Relaxed surfaces of InLiHgCd3Te2Se4 (P-421m)

Miller indices refer to the conventional cell with roughly a = 6.2 Å, c = 18.6 Å. A slab's termination, or an adsorbate's site, needn't be the most stable one. Unless it was free, the lattice is the bulk crystal's, which may come from another functional.

A (001) slab (6 Cd, 2 Hg, 2 In, 2 Li, 8 Se and 4 Te atoms), relaxed in r2SCAN with the first 12 atoms held:
24
Lattice="6.2195 0 0 0 6.2195 0 0 0 32.8421" pbc="T T F"
Cd 0 3.11 12.837
Cd 3.11 0 12.858
Se 4.669 1.56 14.349
Se 1.55 4.66 14.349
Cd 0 0 15.849
Cd 3.11 3.11 15.849
Se 1.642 1.468 17.362
Se 4.578 4.752 17.362
Hg 0 3.11 18.506
Li 3.11 0 18.779
Te 4.645 1.535 20.483
Te 1.575 4.684 20.483
Hg 3.11 0 8.108
Se 4.839 1.729 8.269
Se 1.381 4.491 8.269
Cd 0 0 9.826
Cd 3.11 3.11 9.826
Se 1.565 1.545 11.346
Se 4.655 4.674 11.346
In 0 0 22.219
In 3.11 3.11 22.219
Te 1.73 1.38 23.96
Te 4.49 4.84 23.96
Li 0 3.11 24.753

A (103) slab (18 Cd, 6 Hg, 6 In, 6 Li, 24 Se and 12 Te atoms), relaxed in r2SCAN:
72
Lattice="6.2195 0 0 0 26.4416 0 0 0 25.8403" pbc="T T F"
Te 4.75 15.698 6.953
Se 4.84 6.438 7.097
Te 4.542 11.127 7.05
Se 4.627 2.096 7.348
Se 4.632 19.965 7.357
Se 4.631 24.272 7.373
Li 5.757 8.677 7.61
In 5.852 13.423 7.873
Cd 5.903 4.243 7.996
Hg 6.037 17.92 8.111
Cd 5.853 22.119 8.113
Cd 5.87 26.407 8.139
Hg 3.121 6.137 8.912
Te 1.581 8.708 9.417
Li 3.337 15.759 9.395
In 3.15 11.019 9.483
Cd 3.2 2.141 9.557
Cd 3.173 19.904 9.563
Cd 3.188 24.254 9.57
Te 1.729 13.46 9.663
Se 1.58 4.269 9.793
Se 1.751 17.682 9.788
Se 1.644 22.091 9.762
Se 1.649 26.423 9.805
Se 4.645 15.68 11.641
Se 4.846 2.214 11.714
Te 4.686 6.566 11.678
Li 0.052 4.321 11.849
In 0.082 8.841 11.815
Te 4.767 11.206 11.772
Se 4.749 19.949 11.764
Se 4.725 24.262 11.797
Cd 0.083 17.786 11.882
Cd 0.084 22.112 11.948
Cd 0.07 26.41 11.982
Hg 0.09 13.797 12.21
Hg 3.199 1.781 13.63
Cd 3.18 15.609 13.859
Cd 3.193 19.908 13.892
In 3.192 6.737 14.025
Li 3.162 11.258 13.992
Se 1.615 17.758 14.043
Cd 3.193 24.234 13.959
Te 1.657 4.372 14.068
Se 1.736 13.364 14.126
Se 1.639 22.071 14.077
Te 1.576 9.012 14.163
Se 1.535 26.34 14.2
Se 4.69 11.309 16.047
Se 4.759 15.597 16.035
Se 4.754 19.929 16.079
Se 4.861 24.338 16.052
Te 4.839 2.118 16.178
Cd 0.09 13.437 16.283
Cd 0.079 17.766 16.271
Cd 0.063 22.116 16.277
In 0.04 4.559 16.357
Te 4.691 6.87 16.423
Li 0.227 26.261 16.445
Hg 0.011 9.441 16.928
Cd 2.76 15.613 17.701
Cd 2.743 19.901 17.728
Hg 2.927 24.1 17.729
Cd 2.793 11.335 17.845
In 2.743 2.155 17.967
Li 2.647 6.901 18.23
Se 1.517 13.482 18.492
Se 1.521 17.748 18.467
Se 1.523 22.054 18.483
Se 1.73 9.14 18.744
Te 1.432 4.451 18.79
Te 1.64 26.321 18.888

A (110) slab (18 Cd, 6 Hg, 6 In, 6 Li, 24 Se and 12 Te atoms), relaxed in r2SCAN with the first 24 atoms held:
72
Lattice="8.7958 0 0 0 18.7354 0 0 0 25.4978" pbc="T T F"
Se 6.597 4.853 11.588
In 0 0 11.711
In 4.398 0 11.711
Cd 0 6.366 11.711
Cd 4.398 6.366 11.711
Se 2.199 10.869 11.717
Se 6.597 10.869 11.704
Cd 0 12.369 11.711
Cd 4.398 12.369 11.711
Te 2.199 17.002 11.683
Te 6.597 17.002 11.739
Se 2.199 4.853 11.834
Te 0.028 1.733 13.91
Te 4.37 1.733 13.91
Li 2.199 3.436 13.91
Hg 6.597 3.71 13.91
Se 4.404 7.867 13.91
Se 8.789 7.867 13.91
Cd 2.199 9.357 13.91
Cd 6.597 9.378 13.91
Se 4.521 13.882 13.91
Se 8.673 13.882 13.91
Hg 2.199 15.026 13.91
Li 6.597 15.299 13.91
Te 6.597 16.922 6.938
Te 2.199 16.985 6.853
Se 2.199 4.853 6.997
Se 6.597 4.652 7.096
Se 6.597 10.739 7.198
Se 2.199 10.754 7.178
Cd 4.525 6.002 7.71
Cd 8.669 6.002 7.71
In 0 18.341 7.816
In 4.398 18.341 7.816
Cd 4.405 11.915 7.893
Cd 8.788 11.915 7.893
Li 6.597 3.511 9.384
Hg 2.199 4.208 9.422
Li 2.199 15.423 9.353
Te 0.024 1.74 9.469
Te 4.373 1.74 9.469
Se 0.014 7.877 9.506
Se 4.384 7.877 9.506
Cd 2.199 9.429 9.469
Cd 6.597 9.388 9.488
Se 0.146 13.956 9.508
Se 4.252 13.956 9.508
Hg 6.597 15.011 9.608
Se 2.199 4.913 15.877
Se 2.199 10.907 16.016
Se 6.597 10.964 16.025
Te 2.199 17.039 16.069
Se 6.597 4.908 16.182
Cd 0.015 6.382 16.205
Cd 4.383 6.382 16.205
Cd 0.04 12.46 16.197
Cd 4.358 12.46 16.197
Te 6.597 16.904 16.185
In 4.486 18.713 16.215
In 8.708 18.713 16.215
Hg 2.199 2.898 17.543
Cd 6.597 8.984 17.724
Li 6.597 3.018 17.781
Cd 2.199 8.969 17.759
Li 2.199 15.241 18.168
Se 4.405 7.794 18.427
Se 8.789 7.794 18.427
Hg 6.597 14.126 18.398
Te 4.432 1.55 18.459
Te 8.761 1.55 18.459
Se 0.222 13.701 18.475
Se 4.176 13.701 18.475

A (111) slab (18 Cd, 6 Hg, 6 In, 6 Li, 24 Se and 12 Te atoms), relaxed in r2SCAN with the first 24 atoms held:
72
Lattice="8.7958 0 0 4.3979 19.2446 0 0 0 26.3549" pbc="T T F"
Te 6.597 14.536 11.526
Te 10.995 14.549 11.472
Se 4.404 5.146 11.552
Se 8.789 5.146 11.552
Cd 2.199 6.597 11.892
Cd 6.597 6.617 11.897
In 4.398 16.23 11.895
In 8.796 16.23 11.895
Se 2.199 1.738 12.884
Se 4.521 11.002 12.927
Se 8.673 11.002 12.927
Se 6.597 1.682 13.124
Hg 10.995 12.115 13.188
Cd 4.398 3.183 13.35
Cd 8.796 3.183 13.35
Li 6.597 12.382 13.25
Se 2.199 7.568 14.372
Se 6.597 7.565 14.385
Te 4.37 17.414 14.432
Te 8.824 17.414 14.432
Cd 4.398 9.027 14.721
Cd 8.796 9.027 14.721
Li 10.995 19.073 14.821
Hg 2.199 0.094 14.883
Te 6.597 15.869 6.646
Te 10.995 15.649 6.874
Se 4.398 6.148 7.163
Se 8.796 6.148 7.163
In 4.433 16.773 8.035
In 8.761 16.773 8.035
Cd 2.199 7.113 8.076
Cd 6.597 7.067 8.134
Se 6.597 2.793 8.37
Se 4.177 11.982 8.508
Se 9.016 11.982 8.508
Hg 6.597 12.384 8.593
Se 2.199 2.576 8.803
Li 10.995 13.512 8.824
Cd 4.256 4.129 8.876
Cd 8.938 4.129 8.876
Se 2.199 8.62 10.222
Se 6.597 8.67 10.218
Te 4.312 18.437 10.19
Te 8.881 18.437 10.19
Cd 4.365 10.15 10.349
Cd 8.829 10.15 10.349
Li 2.199 0.799 10.454
Hg 6.597 1.903 10.629
Te 6.597 13.62 15.733
Se 4.394 4.237 15.817
Se 8.8 4.237 15.817
Te 10.995 13.592 15.846
Cd 6.597 5.691 16.246
Cd 2.199 5.712 16.254
In 4.386 15.297 16.298
In 8.808 15.297 16.298
Cd 4.412 2.017 17.065
Cd 8.781 2.017 17.065
Hg 6.597 11.147 17.067
Se 6.597 0.651 17.285
Se 4.278 10.051 17.255
Se 8.915 10.051 17.255
Se 2.199 0.741 17.512
Li 10.995 11.425 17.476
Cd 4.418 7.708 18.376
Cd 8.775 7.708 18.376
Hg 10.995 17.497 18.476
Li 6.597 17.738 18.503
Se 2.199 6.427 18.799
Se 6.597 6.391 18.804
Te 4.508 16.12 18.936
Te 8.686 16.12 18.936
